Computed properties of WRu8 (I4/mmm)

This crystal was modelled from WNi8 (I4/mmm; itself a constructed crystal) by replacing Ni by Ru.

Method
The DFT code relaxed the cell in r2SCAN, with the DFT code's soft PAW datasets, plane waves to 500 eV, Gaussian smearing of 0.1 eV. A copy was also relaxed with the hybrid HSE06, PBEsol and the machine-learned potential PET-OMat-S.

Computing times, on virtual CPUs of a shared AMD EPYC server
Method | k-points | One run
r2SCAN | 10×10×10 | 84 s on 1 CPU
PBEsol | 10×10×10 | 58 s on 1 CPU
r2SCAN+rVV10 | 10×10×10 | 47 s on 1 CPU
HSE06 | 10×10×10 | 51 s on 16 CPUs
HSE12 | 10×10×10 | 54 s on 16 CPUs
PET-OMat-S | n/a | under 1 s on 1 CPU
One run is the wall time to compute the 9-atom cell from scratch, at fixed geometry with those k-points, plus any analysis of its bands, orbitals and charges, which differs between methods.

HSE06 tends to make a metal's bands too wide and its moments too large, so a GGA is often nearer to measurement. The density of states is a broadened average over interpolated bands, and can be 20% or more from the value at the Fermi level itself.

Properties
Property | Method and value
Formation energy (eV/atom) | r2SCAN gives 0.100, HSE06 gives 0.120, PBEsol gives 0.092, PET-OMat-S gives 0.095
Volume per atom (Å³) | r2SCAN gives 13.82, HSE06 gives 13.55, PBEsol gives 13.64, PET-OMat-S gives 14.09
Bulk modulus (GPa) | r2SCAN gives 331, PBEsol gives 339, PET-OMat-S gives 288
Density of states at E_F (states/eV per atom) | r2SCAN gives 1.08, HSE06 gives 0.87, PBEsol gives 1.10
Shear modulus (GPa) | r2SCAN gives 175, PBEsol gives 183, PET-OMat-S gives 150
Debye temperature from elasticity (K) | r2SCAN gives 502, PBEsol gives 512, PET-OMat-S gives 467
Highest phonon at Γ (cm⁻¹) | PBEsol gives 233, PET-OMat-S gives 221

It has no band gap in r2SCAN, and the states at the Fermi level are mainly Ru d. It has none in HSE06 or HSE12 either.

Stability
At 0 K, PBEsol finds no imaginary vibration at the zone centre. In r2SCAN it is unstable against its elements.

Structure
{"space_group": "I4/mmm (No. 139)", "abc_angstrom": [8.088, 8.088, 3.801], "angles": [90, 90, 90], "sites": [["Ru", "8h", 0.3315, 0.3315, 0], ["Ru", "8i", 0, 0.3347, 0], ["W", "2a", 0, 0, 0]]}